Relaxed structures: Fm-3m Ag(111) on P63/mmc TiSe(10-10)

10 cells of Ag(111) on 3 of TiSe(10-10), with [2-31] along [1-21-3]; the film is strained by −0.1% and −4.0% in the plane and +1.8% along its normal. The learned potential PET-MAD placed the film on the substrate, for up to three pairs of terminations. DFT then relaxed up to 6 Å on each side of the interface, with the rest of the substrate held and the rest of the film rigid, and the same atoms of each slab alone.

The interface (Ag50Se24Ti24), relaxed in r2SCAN+rVV10:
98
Lattice="3.4147 6.7532 0 -6.8294 6.7532 0 0 0 35.84" pbc="T T F"
Se -0.001 1.687 6.7
Se -3.416 8.441 6.7
Se -0.001 8.441 6.7
Ti -1.709 3.178 7.98
Ti -5.125 6.948 7.982
Ti -1.71 6.948 7.982
Ti 1.705 6.948 7.982
Ti -5.123 9.931 7.98
Ti -1.709 9.931 7.98
Se -3.416 5.065 8.565
Se -0.001 5.065 8.565
Se -3.416 11.819 8.565
Se -5.126 8.443 9.891
Se -1.712 8.443 9.891
Se 1.703 8.443 9.891
Ti -3.418 3.418 10.687
Ti -0.003 3.418 10.687
Ti -3.418 6.711 10.684
Ti -0.003 6.711 10.684
Ti -3.418 10.171 10.687
Ti -3.418 13.464 10.684
Se -5.124 5.067 11.694
Se -1.709 5.067 11.694
Se 1.705 5.067 11.694
Se 0.006 1.681 12.71
Se -0.002 8.441 12.718
Se -3.43 8.453 12.711
Ti -1.746 6.787 13.746
Ti 1.718 6.786 13.74
Ti -1.717 10.098 13.739
Ti -1.679 3.347 13.755
Ti 1.68 3.353 13.763
Ti -5.109 6.779 13.764
Se -3.418 5.039 14.616
Se -0.004 5.102 14.612
Se -3.418 11.816 14.606
Se -1.697 1.679 15.732
Se -5.131 8.443 15.747
Se -1.723 8.449 15.728
Ti -0.003 3.442 16.487
Ti -3.432 6.698 16.502
Ti -3.44 10.19 16.532
Ti -3.4 13.439 16.531
Ti -3.399 3.395 16.577
Ti -0.013 6.735 16.584
Se -5.112 5.061 17.5
Se -1.714 5.068 17.491
Se 1.689 5.062 17.502
Ag -0.074 8.397 19.178
Ag -2.851 9.049 19.349
Ag -0.731 0.983 19.423
Ag 1.264 2.973 19.497
Ag -4.855 7.071 19.505
Ag -1.459 3.597 19.697
Ag -2.137 6.446 19.713
Ag -4.171 4.242 19.823
Ag 0.575 5.777 19.81
Ag -3.497 11.755 19.793
Ag -4.287 8.6 21.927
Ag -0.2 2.516 21.979
Ag -3.65 5.914 22.032
Ag -6.36 6.597 21.996
Ag 1.172 7.282 22.013
Ag -1.546 7.95 21.959
Ag -2.95 3.184 22.053
Ag 1.798 4.528 22.054
Ag -0.927 5.222 22.055
Ag -2.301 10.607 22.075
Ag -1.737 2.05 24.399
Ag 0.312 4.076 24.399
Ag -2.42 4.751 24.399
Ag -5.152 5.426 24.399
Ag 2.361 6.102 24.399
Ag -0.371 6.777 24.399
Ag -3.103 7.452 24.399
Ag -5.835 8.128 24.399
Ag -1.054 9.478 24.399
Ag -3.786 10.154 24.399
Ag -0.562 0.899 26.782
Ag -1.245 3.601 26.782
Ag -3.976 4.276 26.782
Ag 0.804 5.627 26.782
Ag -1.928 6.302 26.782
Ag -4.659 6.977 26.782
Ag 0.121 8.328 26.782
Ag -2.611 9.003 26.782
Ag -5.342 9.678 26.782
Ag -3.294 11.704 26.782
Ag -0.079 2.462 29.195
Ag -2.811 3.137 29.195
Ag 1.969 4.487 29.195
Ag -0.762 5.163 29.195
Ag -3.494 5.838 29.195
Ag -6.226 6.513 29.195
Ag 1.286 7.189 29.195
Ag -1.445 7.864 29.195
Ag -4.177 8.539 29.195
Ag -2.128 10.565 29.195

The strained slab of Fm-3m Ag(111) alone (Ag50), relaxed in r2SCAN+rVV10:
50
Lattice="3.4147 6.7532 0 -6.8294 6.7532 0 0 0 23.04" pbc="T T F"
Ag -0.726 0.977 6.724
Ag 1.321 3.002 6.725
Ag -1.41 3.679 6.724
Ag -4.141 4.354 6.725
Ag 0.638 5.703 6.725
Ag -2.092 6.381 6.724
Ag -4.824 7.055 6.725
Ag -0.043 8.406 6.725
Ag -2.776 9.079 6.724
Ag -3.457 11.782 6.726
Ag -0.237 2.536 9.134
Ag -2.968 3.211 9.135
Ag 1.813 4.561 9.133
Ag -0.919 5.237 9.134
Ag -3.652 5.913 9.134
Ag -6.384 6.587 9.133
Ag 1.129 7.262 9.134
Ag -1.602 7.938 9.134
Ag -4.334 8.614 9.134
Ag -2.285 10.639 9.134
Ag -1.788 2.061 11.52
Ag 0.261 4.087 11.52
Ag -2.471 4.762 11.52
Ag -5.203 5.438 11.52
Ag 2.309 6.113 11.52
Ag -0.422 6.788 11.52
Ag -3.154 7.464 11.52
Ag -5.886 8.139 11.52
Ag -1.105 9.489 11.52
Ag -3.837 10.165 11.52
Ag -0.613 0.91 13.904
Ag 1.436 2.936 13.904
Ag -1.296 3.612 13.904
Ag -4.028 4.287 13.904
Ag 0.753 5.638 13.904
Ag -1.979 6.313 13.904
Ag -4.711 6.988 13.904
Ag 0.07 8.339 13.904
Ag -2.662 9.014 13.904
Ag -3.345 11.715 13.904
Ag -0.131 2.473 16.316
Ag -2.863 3.148 16.316
Ag 1.918 4.499 16.316
Ag -0.814 5.174 16.316
Ag -3.546 5.849 16.316
Ag -6.277 6.525 16.316
Ag 1.235 7.2 16.316
Ag -1.497 7.875 16.316
Ag -4.229 8.55 16.316
Ag -2.18 10.576 16.316
